Relaxed surfaces of Ti3GaN2 (P63/mmc)

Miller indices refer to the conventional cell with roughly a = 3.0 Å, c = 18.1 Å. A slab's termination, or an adsorbate's site, needn't be the most stable one. Unless it was free, the lattice is the bulk crystal's, which may come from another functional.

A (10-10) slab (8 Ga, 16 N and 24 Ti atoms), relaxed in RPBE:
48
Lattice="3.0369 0 0 0 18.3175 0 0 0 27.85" pbc="T T F"
Ga 0 4.579 7.551
Ti 1.518 2.36 8.43
Ti 1.518 6.799 8.43
N 0 1.176 9.071
N 0 7.982 9.071
Ti 1.518 0.105 10.101
Ga 1.518 4.579 10.051
Ti 1.518 9.054 10.101
N 0 10.42 10.814
N 0 17.056 10.814
Ti 0 2.42 10.891
Ti 0 6.739 10.891
Ti 1.518 11.432 11.686
Ti 1.518 16.044 11.686
N 1.518 1.272 11.781
N 1.518 7.886 11.781
Ga 0 13.738 12.45
Ti 0 0.034 12.66
Ga 0 4.579 12.671
Ti 0 9.125 12.66
N 1.518 10.427 13.442
N 1.518 17.049 13.442
Ti 1.518 2.39 13.508
Ti 1.518 6.769 13.508
Ti 0 11.548 14.342
Ti 0 15.928 14.342
N 0 1.269 14.408
N 0 7.89 14.408
Ti 1.518 9.193 15.19
Ga 1.518 13.738 15.179
Ti 1.518 18.283 15.19
Ga 1.518 4.579 15.4
N 0 10.431 16.069
N 0 17.045 16.069
Ti 0 2.274 16.164
Ti 0 6.885 16.164
N 1.518 1.262 17.036
N 1.518 7.897 17.036
Ti 1.518 11.579 16.959
Ti 1.518 15.898 16.959
Ti 0 9.263 17.749
Ti 0 18.213 17.749
Ga 0 13.738 17.799
N 1.518 10.335 18.779
N 1.518 17.141 18.779
Ti 0 11.518 19.42
Ti 0 15.958 19.42
Ga 1.518 13.738 20.299

A (10-10) slab with H added as an adsorbate (16 Ga, 1 H, 32 N and 48 Ti atoms), relaxed in RPBE with the first 48 atoms held:
97
Lattice="6.0737 0 0 0 18.3175 0 0 0 27.85" pbc="T T F"
Ga 0 4.579 6.301
Ga 3.037 4.579 6.301
Ti 1.518 2.36 7.18
Ti 4.555 2.36 7.18
Ti 1.518 6.799 7.18
Ti 4.555 6.799 7.18
N 0 1.176 7.821
N 3.037 1.176 7.821
N 0 7.982 7.821
N 3.037 7.982 7.821
Ga 1.518 4.579 8.801
Ga 4.555 4.579 8.801
Ti 1.518 0.105 8.851
Ti 4.555 0.105 8.851
Ti 1.518 9.054 8.851
Ti 4.555 9.054 8.851
Ti 0 2.42 9.641
Ti 3.037 2.42 9.641
Ti 0 6.739 9.641
Ti 3.037 6.739 9.641
N 0 10.42 9.564
N 3.037 10.42 9.564
N 0 17.056 9.564
N 3.037 17.056 9.564
Ti 1.518 11.432 10.436
Ti 4.555 11.432 10.436
Ti 1.518 16.044 10.436
Ti 4.555 16.044 10.436
N 1.518 1.272 10.531
N 4.555 1.272 10.531
N 1.518 7.886 10.531
N 4.555 7.886 10.531
Ga 0 13.738 11.2
Ga 3.037 13.738 11.2
Ti 0 0.034 11.41
Ti 3.037 0.034 11.41
Ga 0 4.579 11.421
Ga 3.037 4.579 11.421
Ti 0 9.125 11.41
Ti 3.037 9.125 11.41
N 1.518 10.427 12.192
N 4.555 10.427 12.192
N 1.518 17.049 12.192
N 4.555 17.049 12.192
Ti 1.518 2.39 12.258
Ti 4.555 2.39 12.258
Ti 1.518 6.769 12.258
Ti 4.555 6.769 12.258
Ti 0 11.548 13.095
Ti 3.037 11.548 13.095
Ti 0 15.93 13.097
Ti 3.037 15.93 13.097
N 3.038 1.269 13.156
N 6.073 1.269 13.156
N 0 7.89 13.157
N 3.037 7.89 13.157
Ti 1.518 9.191 13.938
Ti 4.555 9.187 13.939
Ga 1.518 13.738 13.926
Ga 4.555 13.739 13.923
Ti 1.518 18.286 13.939
Ti 4.555 18.286 13.942
Ga 1.518 4.579 14.145
Ga 4.555 4.58 14.145
N 0.003 10.429 14.821
N 3.034 10.429 14.821
N 0.002 17.051 14.82
N 3.035 17.051 14.82
Ti 0 2.28 14.908
Ti 3.036 2.28 14.908
Ti 0 6.88 14.909
Ti 3.037 6.88 14.909
Ti 1.518 11.578 15.727
Ti 4.555 11.573 15.708
Ti 1.518 15.898 15.718
Ti 4.555 15.899 15.716
N 1.518 1.27 15.781
N 4.555 1.269 15.783
N 1.518 7.889 15.78
N 4.555 7.888 15.781
Ti 0.001 9.26 16.493
Ti 3.036 9.26 16.493
Ga 3.045 13.732 16.528
Ga 6.066 13.732 16.528
Ti 3.039 18.223 16.493
Ti 6.071 18.223 16.493
N 1.518 10.325 17.535
N 4.555 10.308 17.495
N 1.518 17.17 17.527
N 4.555 17.158 17.526
Ti 3.051 11.499 18.182
Ti 6.06 11.499 18.182
Ti 0.019 15.98 18.162
Ti 3.018 15.98 18.162
Ga 1.518 13.739 19.043
Ga 4.555 13.905 18.966
H 4.555 12.08 19.42

A (10-10) slab with H added as an adsorbate (16 Ga, 1 H, 32 N and 48 Ti atoms), relaxed in RPBE with the first 48 atoms held:
97
Lattice="6.0737 0 0 0 18.3175 0 0 0 27.85" pbc="T T F"
Ga 0 4.579 6.301
Ga 3.037 4.579 6.301
Ti 1.518 2.36 7.18
Ti 4.555 2.36 7.18
Ti 1.518 6.799 7.18
Ti 4.555 6.799 7.18
N 0 1.176 7.821
N 3.037 1.176 7.821
N 0 7.982 7.821
N 3.037 7.982 7.821
Ga 1.518 4.579 8.801
Ga 4.555 4.579 8.801
Ti 1.518 0.105 8.851
Ti 4.555 0.105 8.851
Ti 1.518 9.054 8.851
Ti 4.555 9.054 8.851
Ti 0 2.42 9.641
Ti 3.037 2.42 9.641
Ti 0 6.739 9.641
Ti 3.037 6.739 9.641
N 0 10.42 9.564
N 3.037 10.42 9.564
N 0 17.056 9.564
N 3.037 17.056 9.564
Ti 1.518 11.432 10.436
Ti 4.555 11.432 10.436
Ti 1.518 16.044 10.436
Ti 4.555 16.044 10.436
N 1.518 1.272 10.531
N 4.555 1.272 10.531
N 1.518 7.886 10.531
N 4.555 7.886 10.531
Ga 0 13.738 11.2
Ga 3.037 13.738 11.2
Ti 0 0.034 11.41
Ti 3.037 0.034 11.41
Ga 0 4.579 11.421
Ga 3.037 4.579 11.421
Ti 0 9.125 11.41
Ti 3.037 9.125 11.41
N 1.518 10.427 12.192
N 4.555 10.427 12.192
N 1.518 17.049 12.192
N 4.555 17.049 12.192
Ti 1.518 2.39 12.258
Ti 4.555 2.39 12.258
Ti 1.518 6.769 12.258
Ti 4.555 6.769 12.258
Ti 0 11.549 13.086
Ti 3.037 11.549 13.089
Ti 0 15.927 13.086
Ti 3.037 15.924 13.083
N 0 1.269 13.162
N 3.037 1.27 13.159
N 0 7.889 13.158
N 3.037 7.89 13.159
Ti 1.518 9.193 13.942
Ti 4.555 9.193 13.942
Ga 1.514 13.737 13.924
Ga 4.56 13.737 13.924
Ti 1.519 18.281 13.943
Ti 4.554 18.281 13.943
Ga 1.518 4.578 14.158
Ga 4.556 4.578 14.158
N 0 10.43 14.817
N 3.037 10.43 14.819
N 0 17.044 14.824
N 3.037 17.046 14.812
Ti 0 2.268 14.919
Ti 3.037 2.27 14.915
Ti 0 6.886 14.914
Ti 3.037 6.888 14.916
Ti 1.514 11.577 15.702
Ti 4.559 11.577 15.702
Ti 1.521 15.897 15.688
Ti 4.552 15.897 15.688
N 1.519 1.253 15.791
N 4.554 1.253 15.791
N 1.519 7.9 15.787
N 4.555 7.9 15.787
Ti 0 9.266 16.501
Ti 3.037 9.275 16.507
Ga 3.037 13.734 16.483
Ti 0 18.198 16.505
Ti 3.037 18.206 16.501
Ga 0 13.748 16.566
N 1.524 10.344 17.53
N 4.549 10.344 17.53
N 1.517 17.115 17.525
N 4.556 17.115 17.525
Ti 3.037 15.922 18.123
Ti 0 11.52 18.157
Ti 3.037 11.554 18.158
Ti 0 15.942 18.225
Ga 1.501 13.722 19.056
Ga 4.573 13.722 19.056
H 0 14.913 19.798
